Relaxed surfaces of VTa2B4 (Immm)

Miller indices refer to the conventional cell with roughly a = 3.1 Å, b = 3.2 Å, c = 13.9 Å. A slab's termination, or an adsorbate's site, needn't be the most stable one. Unless it was free, the lattice is the bulk crystal's, which may come from another functional.

A (112) slab (20 B, 10 Ta and 5 V atoms), relaxed in r2SCAN:
35
Lattice="4.4607 0 0 -0.1029 7.2617 0 0 0 24.4071" pbc="T T F"
B 1.193 1.429 7.5
Ta 3.389 2.051 7.698
B 0.057 5.739 7.822
B 0.108 0.128 8.044
B 3.37 4.516 8.2
V 2.236 6.604 8.154
Ta 1.162 3.805 8.254
B 3.518 0.681 9.573
Ta 1.275 1.392 9.814
B 2.338 5.075 9.794
V 0.091 5.891 10.125
Ta 3.5 3.143 10.333
B 2.345 6.7 10.356
B 1.268 3.864 10.573
B 1.273 7.248 11.713
Ta 3.599 0.708 11.934
B 0.209 4.4 11.934
V 2.436 5.211 12.204
Ta 1.377 2.452 12.473
B 0.203 6.022 12.473
B 3.599 3.174 12.694
B 3.604 6.558 13.834
Ta 1.476 0.017 14.074
B 2.527 3.722 14.051
V 0.32 4.531 14.282
Ta 3.7 1.769 14.593
B 2.534 5.347 14.613
B 1.458 2.48 14.834
B 1.503 5.906 16.208
Ta 3.71 6.617 16.153
V 2.636 3.818 16.253
B 0.407 3.032 16.363
B 0.354 4.683 16.585
Ta 1.586 1.109 16.709
B 3.783 1.731 16.907

A (001) slab (8 B, 4 Ta and 2 V atoms), relaxed in r2SCAN:
14
Lattice="3.0805 0 0 0 3.2261 0 0 0 26.8872" pbc="T T F"
Ta 1.54 0 7.497
B 0 1.613 8.213
B 1.54 1.613 9.107
V 0 0 9.992
B 1.54 1.613 10.838
B 0 1.613 11.767
Ta 1.54 0 12.526
Ta 0 1.613 14.361
B 1.54 0 15.12
B 0 0 16.049
V 1.54 1.613 16.895
B 0 0 17.78
B 1.54 0 18.674
Ta 0 1.613 19.39

A (110) slab (40 B, 20 Ta and 10 V atoms), relaxed in r2SCAN:
70
Lattice="4.4607 0 0 0 13.823 0 0 0 26.0398" pbc="T T F"
B 2.257 0.815 7.604
B 2.257 13.008 7.604
V 4.449 0 7.77
B 1.149 1.939 8.266
B 1.149 11.884 8.266
Ta 3.4 2.532 8.6
Ta 1.15 4.374 8.574
B 3.416 5.025 8.571
B 3.416 8.798 8.571
Ta 1.15 9.449 8.574
Ta 3.4 11.291 8.6
B 2.35 6.059 9.527
B 2.35 7.764 9.527
B 0.102 0.856 9.733
V 0.088 6.911 9.73
B 0.102 12.967 9.733
V 2.324 0 9.804
B 3.484 1.789 10.805
Ta 1.264 2.544 10.779
Ta 3.5 4.366 10.796
B 1.282 5.134 10.756
B 1.282 8.689 10.756
Ta 3.5 9.457 10.796
Ta 1.264 11.279 10.779
B 3.484 12.034 10.805
V 0.179 0 11.917
B 2.429 0.854 11.944
B 0.212 6.057 11.874
V 2.412 6.911 11.865
B 0.212 7.766 11.874
B 2.429 12.969 11.944
B 1.363 1.785 13.027
Ta 3.604 2.54 13.028
Ta 1.372 4.372 13.012
B 3.613 5.126 13.013
B 3.613 8.697 13.013
Ta 1.372 9.451 13.012
Ta 3.604 11.283 13.028
B 1.363 12.038 13.027
B 2.546 6.058 14.096
V 0.336 6.911 14.123
B 2.546 7.765 14.096
V 2.563 0 14.175
B 0.302 0.854 14.166
B 0.302 12.969 14.166
Ta 1.475 2.546 15.244
B 1.491 5.122 15.234
B 1.491 8.701 15.234
Ta 1.475 11.277 15.244
B 3.693 1.778 15.283
Ta 3.711 4.367 15.261
Ta 3.711 9.456 15.261
B 3.693 12.045 15.283
V 2.652 6.911 16.235
V 0.426 0 16.31
B 0.412 6.056 16.307
B 0.412 7.767 16.307
B 2.625 0.853 16.513
B 2.625 12.97 16.513
Ta 1.575 4.38 17.44
Ta 1.575 9.443 17.44
B 1.559 1.886 17.469
Ta 3.825 2.538 17.466
Ta 3.825 11.285 17.466
B 1.559 11.937 17.469
B 3.826 4.973 17.774
B 3.826 8.85 17.774
V 0.526 6.911 18.27
B 2.718 6.097 18.436
B 2.718 7.726 18.436

A (015) slab (20 B, 10 Ta and 5 V atoms), relaxed in r2SCAN:
35
Lattice="3.0805 0 0 1.5403 10.6216 0 0 0 24.1018" pbc="T T F"
B 1.54 5.775 7.481
Ta 1.54 3.347 7.741
B 3.08 9.706 7.654
B 3.08 5.128 7.756
Ta 3.081 0.8 7.99
V 3.08 7.411 8.022
B 1.54 9.08 8.015
B 1.54 8.058 9.541
B 1.54 1.563 9.585
Ta 1.54 5.724 9.784
V 3.08 9.811 10.001
Ta 3.081 3.268 10.113
B 3.08 0.948 10.306
B 3.08 7.438 10.251
B 1.54 10.48 11.637
B 1.54 3.985 11.76
Ta 1.54 8.158 11.883
V 1.54 1.627 12.051
Ta 3.081 5.718 12.219
B 3.08 9.89 12.342
B 3.081 3.395 12.464
B 3.081 2.306 13.796
B 1.54 6.437 13.85
Ta 1.54 10.608 13.989
V 1.54 4.064 14.101
Ta 3.081 8.152 14.318
B 1.54 1.691 14.516
B 3.081 5.817 14.56
Ta 3.081 2.454 16.112
B 3.081 4.795 16.087
V 1.54 6.464 16.08
B 1.54 8.747 16.346
B 1.54 4.169 16.448
Ta 3.081 10.528 16.361
B 3.081 8.1 16.621

A (114) slab (24 B, 12 Ta and 6 V atoms), relaxed in r2SCAN:
42
Lattice="4.4607 0 0 2.0245 8.2234 0 0 0 25.1864" pbc="T T F"
Ta 1.174 3.142 7.546
B 4.514 5.052 7.566
B 3.4 3.816 7.888
B 5.591 7.896 8.026
V 2.211 5.804 8.15
B 4.468 6.572 8.227
Ta 1.285 0.321 8.351
Ta 3.516 1.872 9.225
B 2.351 3.903 9.353
B 1.276 2.508 9.71
V 4.544 4.606 9.84
B 3.419 6.732 9.835
B 2.343 5.329 10.29
Ta 5.635 7.334 10.267
Ta 1.366 0.672 11.181
B 4.66 2.683 11.163
B 3.598 1.307 11.581
V 2.427 3.391 11.66
B 5.734 5.497 11.729
B 4.664 4.097 12.137
Ta 3.499 6.119 12.12
B 2.541 1.484 13.05
Ta 5.731 7.686 13.067
B 1.471 0.084 13.457
V 4.779 2.191 13.526
B 3.608 4.274 13.605
B 2.546 2.899 14.024
Ta 1.379 4.909 14.006
B 0.402 0.252 14.896
Ta 3.595 6.471 14.919
V 2.661 0.975 15.346
B 5.811 7.073 15.351
B 1.469 3.074 15.477
B 4.855 1.679 15.833
Ta 3.69 3.709 15.961
Ta 1.46 5.261 16.835
B 4.762 7.233 16.96
V 2.558 8.001 17.037
B 3.639 5.909 17.16
B 3.806 1.765 17.299
B 2.692 0.53 17.62
Ta 1.571 2.44 17.64

A (017) slab (28 B, 14 Ta and 7 V atoms), relaxed in r2SCAN:
49
Lattice="3.0805 0 0 1.5403 13.2388 0 0 0 26.3666" pbc="T T F"
B 3.08 10.548 7.585
Ta 1.54 12.225 7.713
B 1.54 6.668 7.997
B 1.54 10.006 8.068
B 3.081 6.063 8.31
V 3.08 8.343 8.296
Ta 1.54 4.316 8.671
B 1.54 0.043 9.145
Ta 3.08 1.854 9.278
B 1.54 9.205 9.707
V 3.081 11.024 9.862
B 1.54 12.817 9.914
Ta 1.541 6.94 10.297
B 3.081 8.706 10.502
B 1.54 2.819 10.745
Ta 3.08 4.58 11.042
B 1.54 11.937 11.39
V 1.54 0.514 11.477
B 3.081 2.324 11.548
Ta 1.54 9.682 11.987
B 3.081 11.452 12.185
B 1.54 5.558 12.548
Ta 3.08 7.331 12.711
B 3.081 1.46 13.033
V 1.54 3.271 13.183
B 3.081 5.081 13.334
Ta 1.54 12.45 13.656
B 1.54 0.984 13.818
B 1.54 8.329 14.182
Ta 3.08 10.098 14.38
B 3.081 4.218 14.819
V 1.54 6.028 14.889
B 3.081 7.843 14.976
Ta 3.081 1.961 15.325
B 1.54 3.722 15.621
B 1.54 11.074 15.865
Ta 3.08 12.84 16.069
B 3.081 6.964 16.453
V 1.54 8.757 16.505
B 3.081 10.575 16.66
Ta 3.081 4.687 17.088
B 1.54 6.499 17.222
Ta 1.54 2.226 17.695
B 3.08 0.479 18.056
V 1.54 11.437 18.07
B 3.081 9.775 18.299
B 3.08 13.112 18.369
Ta 3.081 7.556 18.654
B 1.54 9.233 18.782
